Relaxed structures: I4/mcm CuAl2(101) on Fm-3m MgO(100)

4 cells of CuAl2(101) on 10 of MgO(100), with [010] along [011]; the film is strained by −1.2% and −3.6% in the plane and +2.9% along its normal. The learned potential PET-MAD placed the film on the substrate, for up to three pairs of terminations. DFT then relaxed up to 6 Å on each side of the interface, with the rest of the substrate held and the rest of the film rigid, and the same atoms of each slab alone.

The interface (56 Al, 28 Cu, 90 Mg and 90 O atoms), relaxed in r2SCAN+rVV10:
264
Lattice="5.9181 0 0 0 14.7953 0 0 0 44.8" pbc="T T F"
Mg 2.956 0 6.741
Mg 5.915 0 6.741
O 1.477 1.479 6.725
O 4.436 1.479 6.725
Mg 2.956 2.959 6.741
Mg 5.915 2.959 6.741
O 1.477 4.438 6.725
O 4.436 4.438 6.725
Mg 2.956 5.918 6.741
Mg 5.915 5.918 6.741
O 1.477 7.398 6.725
O 4.436 7.398 6.725
Mg 2.956 8.877 6.741
Mg 5.915 8.877 6.741
O 1.477 10.357 6.725
O 4.436 10.357 6.725
Mg 2.956 11.836 6.741
Mg 5.915 11.836 6.741
O 1.477 13.316 6.725
O 4.436 13.316 6.725
O 2.956 -0.001 8.848
O 5.915 -0.001 8.848
Mg 1.477 1.479 8.829
Mg 4.436 1.479 8.829
O 2.956 2.958 8.848
O 5.915 2.958 8.848
Mg 1.477 4.438 8.829
Mg 4.436 4.438 8.829
O 2.956 5.918 8.848
O 5.915 5.918 8.848
Mg 1.477 7.398 8.829
Mg 4.436 7.398 8.829
O 2.956 8.877 8.848
O 5.915 8.877 8.848
Mg 1.477 10.357 8.829
Mg 4.436 10.357 8.829
O 2.956 11.836 8.848
O 5.915 11.836 8.848
Mg 1.477 13.316 8.829
Mg 4.436 13.316 8.829
Mg 2.957 0 10.924
Mg 5.916 0 10.924
O 1.478 1.479 10.941
O 4.437 1.479 10.941
Mg 2.957 2.959 10.924
Mg 5.916 2.959 10.924
O 1.478 4.438 10.941
O 4.437 4.438 10.941
Mg 2.957 5.918 10.924
Mg 5.916 5.918 10.924
O 1.478 7.397 10.941
O 4.437 7.397 10.941
Mg 2.957 8.877 10.924
Mg 5.916 8.877 10.924
O 1.478 10.356 10.941
O 4.437 10.356 10.941
Mg 2.957 11.836 10.924
Mg 5.916 11.836 10.924
O 1.478 13.315 10.941
O 4.437 13.315 10.941
O 0 0 13.024
O 2.959 0 13.024
Mg 1.48 1.479 13.024
Mg 4.439 1.479 13.024
O 0 2.959 13.024
O 2.959 2.959 13.024
Mg 1.48 4.439 13.024
Mg 4.439 4.439 13.024
O 0 5.918 13.024
O 2.959 5.918 13.024
Mg 1.48 7.398 13.024
Mg 4.439 7.398 13.024
O 0 8.877 13.024
O 2.959 8.877 13.024
Mg 1.48 10.357 13.024
Mg 4.439 10.357 13.024
O 0 11.836 13.024
O 2.959 11.836 13.024
Mg 1.48 13.316 13.024
Mg 4.439 13.316 13.024
Mg 0 0 15.116
Mg 2.959 0 15.116
O 1.48 1.479 15.116
O 4.439 1.479 15.116
Mg 0 2.959 15.116
Mg 2.959 2.959 15.116
O 1.48 4.439 15.116
O 4.439 4.439 15.116
Mg 0 5.918 15.116
Mg 2.959 5.918 15.116
O 1.48 7.398 15.116
O 4.439 7.398 15.116
Mg 0 8.877 15.116
Mg 2.959 8.877 15.116
O 1.48 10.357 15.116
O 4.439 10.357 15.116
Mg 0 11.836 15.116
Mg 2.959 11.836 15.116
O 1.48 13.316 15.116
O 4.439 13.316 15.116
O 0 0 17.209
O 2.959 0 17.209
Mg 1.48 1.479 17.209
Mg 4.439 1.479 17.209
O 0 2.959 17.209
O 2.959 2.959 17.209
Mg 1.48 4.439 17.209
Mg 4.439 4.439 17.209
O 0 5.918 17.209
O 2.959 5.918 17.209
Mg 1.48 7.398 17.209
Mg 4.439 7.398 17.209
O 0 8.877 17.209
O 2.959 8.877 17.209
Mg 1.48 10.357 17.209
Mg 4.439 10.357 17.209
O 0 11.836 17.209
O 2.959 11.836 17.209
Mg 1.48 13.316 17.209
Mg 4.439 13.316 17.209
Mg 2.957 0 19.315
Mg 5.916 0 19.31
O 1.476 1.464 19.315
O 4.436 1.466 19.326
Mg 2.96 2.961 19.308
Mg 5.912 2.961 19.313
O 1.479 4.421 19.296
O 4.437 4.421 19.3
Mg 0.004 5.921 19.297
Mg 2.958 5.922 19.298
O 1.481 7.402 19.282
O 4.442 7.4 19.283
Mg 0.001 8.879 19.301
Mg 2.963 8.879 19.303
O 1.483 10.377 19.307
O 4.441 10.377 19.302
Mg 0.005 11.835 19.318
Mg 2.957 11.835 19.314
O 1.479 13.329 19.33
O 4.438 13.331 19.321
Mg 1.474 1.488 21.371
O 0.01 2.93 21.429
O 2.935 2.928 21.419
Mg 1.478 4.453 21.401
Mg 4.437 4.461 21.387
O 0.004 5.912 21.354
O 2.96 5.918 21.354
Mg 1.486 7.401 21.38
Mg 4.444 7.399 21.379
O 0.008 8.889 21.364
O 2.965 8.886 21.366
Mg 1.485 10.34 21.407
Mg 4.447 10.348 21.414
O 2.979 11.869 21.437
O 5.906 11.867 21.442
Mg 4.437 13.313 21.378
O 2.952 0.003 21.5
O 5.912 0.004 21.491
Mg 4.427 1.485 21.459
Mg 1.48 13.312 21.465
O 4.421 4.476 23.425
O 1.477 7.394 23.425
O 4.462 7.397 23.424
O 4.415 1.484 23.523
Mg 2.992 3.057 23.511
O 1.49 4.453 23.453
Mg 0.017 5.941 23.476
Mg 2.951 5.956 23.496
Mg 2.985 8.828 23.513
Mg 5.916 8.845 23.488
O 1.503 10.315 23.488
O 4.441 10.35 23.457
Mg 2.936 11.753 23.534
O 1.474 13.318 23.514
Mg 5.912 0.003 23.582
Mg 5.86 3.071 23.566
Mg 0.044 11.746 23.61
Mg 2.938 0.011 23.701
O 1.434 1.56 23.926
O 4.458 13.293 23.947
Al 1.271 1.744 25.821
Al 4.414 13.18 25.853
Al 1.624 9.675 26.213
Al 4.458 5.792 26.285
Cu 5.61 3.566 26.411
Cu 2.565 7.359 26.365
Cu 5.507 11.017 26.425
Cu 2.603 14.632 26.505
Al 4.49 1.361 26.559
Al 1.609 5.083 26.713
Al 1.563 12.465 26.698
Al 4.568 8.77 26.798
Al 3.566 3.65 27.947
Al 0.545 14.782 27.942
Al 0.593 7.351 28.003
Al 3.528 11.078 28.006
Cu 2.628 1.389 28.319
Cu 5.563 12.505 28.337
Cu 5.582 5.057 28.391
Cu 2.599 8.785 28.398
Al 0.639 2.819 28.612
Al 3.545 6.538 28.715
Al 0.58 10.24 28.693
Al 3.567 13.918 28.67
Al 4.645 1.415 29.907
Al 1.669 5.096 29.92
Al 4.629 8.795 29.915
Al 1.667 12.497 29.914
Cu 2.605 2.826 30.226
Cu 5.565 13.938 30.242
Cu 5.555 6.517 30.275
Cu 2.598 10.227 30.283
Al 1.693 0.537 30.564
Al 4.643 4.225 30.592
Al 1.678 7.933 30.601
Al 4.646 11.643 30.58
Al 0.607 2.813 31.854
Al 3.566 6.512 31.854
Al 0.607 10.21 31.854
Al 3.566 13.909 31.854
Cu 5.593 0.535 32.171
Cu 2.634 4.234 32.171
Cu 5.593 7.933 32.171
Cu 2.634 11.632 32.171
Al 3.56 1.954 32.49
Al 0.601 5.652 32.49
Al 3.56 9.351 32.49
Al 0.601 13.05 32.49
Al 1.658 0.569 33.786
Al 4.617 4.267 33.786
Al 1.658 7.966 33.786
Al 4.617 11.665 33.786
Cu 5.552 1.988 34.078
Cu 2.592 5.687 34.078
Cu 5.552 9.386 34.078
Cu 2.592 13.084 34.078
Al 1.659 3.403 34.42
Al 4.618 7.101 34.42
Al 1.659 10.8 34.42
Al 4.618 14.499 34.42
Al 3.577 1.989 35.669
Al 0.618 5.688 35.669
Al 3.577 9.387 35.669
Al 0.618 13.086 35.669
Cu 5.556 3.46 35.998
Cu 2.597 7.159 35.998
Cu 5.556 10.858 35.998
Cu 2.597 14.557 35.998
Al 0.567 1.196 36.359
Al 3.526 4.895 36.359
Al 0.567 8.594 36.359
Al 3.526 12.293 36.359
Al 1.536 3.536 37.693
Al 4.495 7.235 37.693
Al 1.536 10.934 37.693
Al 4.495 14.633 37.693
Cu 2.545 1.3 37.986
Cu 5.504 4.999 37.986
Cu 2.545 8.698 37.986
Cu 5.504 12.396 37.986
Al 4.351 2.865 38.176
Al 1.392 6.564 38.176
Al 4.351 10.263 38.176
Al 1.392 13.962 38.176

The strained slab of I4/mcm CuAl2(101) alone (56 Al and 28 Cu atoms), relaxed in r2SCAN+rVV10:
84
Lattice="5.9181 0 0 0 14.7953 0 0 0 25.6" pbc="T T F"
Al 1.545 2.178 6.747
Al 4.504 5.877 6.747
Al 1.545 9.576 6.747
Al 4.504 13.275 6.747
Cu 5.541 3.654 6.995
Cu 2.582 7.353 6.995
Cu 5.541 11.052 6.995
Cu 2.582 14.75 6.995
Al 4.549 1.417 7.283
Al 1.59 5.115 7.283
Al 4.549 8.814 7.283
Al 1.59 12.513 7.283
Al 0.582 0.024 8.592
Al 3.541 3.723 8.592
Al 0.582 7.422 8.592
Al 3.541 11.121 8.591
Cu 2.62 1.44 8.981
Cu 5.579 5.139 8.981
Cu 2.62 8.838 8.981
Cu 5.579 12.537 8.981
Al 0.601 2.885 9.277
Al 3.56 6.583 9.277
Al 0.601 10.282 9.277
Al 3.56 13.981 9.277
Al 4.631 1.461 10.532
Al 1.672 5.16 10.532
Al 4.631 8.859 10.532
Al 1.672 12.558 10.532
Cu 2.6 2.891 10.889
Cu 5.559 6.59 10.889
Cu 2.6 10.288 10.889
Cu 5.559 13.987 10.889
Al 1.683 0.599 11.192
Al 4.642 4.298 11.192
Al 1.683 7.997 11.192
Al 4.642 11.695 11.192
Al 0.615 2.891 12.48
Al 3.574 6.59 12.48
Al 0.615 10.289 12.48
Al 3.574 13.987 12.48
Cu 5.601 0.613 12.797
Cu 2.642 4.312 12.797
Cu 5.601 8.011 12.797
Cu 2.642 11.71 12.797
Al 3.568 2.032 13.117
Al 0.609 5.73 13.117
Al 3.568 9.429 13.117
Al 0.609 13.128 13.117
Al 1.666 0.647 14.412
Al 4.625 4.346 14.412
Al 1.666 8.044 14.412
Al 4.625 11.743 14.412
Cu 5.56 2.066 14.704
Cu 2.601 5.765 14.704
Cu 5.56 9.464 14.704
Cu 2.601 13.163 14.704
Al 1.667 3.481 15.047
Al 4.626 7.179 15.047
Al 1.667 10.878 15.047
Al 4.626 14.577 15.047
Al 3.585 2.067 16.295
Al 0.626 5.766 16.295
Al 3.585 9.465 16.295
Al 0.626 13.164 16.295
Cu 5.564 3.538 16.624
Cu 2.605 7.237 16.624
Cu 5.564 10.936 16.624
Cu 2.605 14.635 16.624
Al 0.575 1.275 16.985
Al 3.534 4.973 16.985
Al 0.575 8.672 16.985
Al 3.534 12.371 16.985
Al 1.544 3.615 18.32
Al 4.503 7.314 18.32
Al 1.544 11.012 18.32
Al 4.503 14.711 18.32
Cu 2.553 1.378 18.613
Cu 5.512 5.077 18.613
Cu 2.553 8.776 18.613
Cu 5.512 12.475 18.613
Al 4.36 2.943 18.803
Al 1.401 6.642 18.803
Al 4.36 10.341 18.803
Al 1.401 14.04 18.803
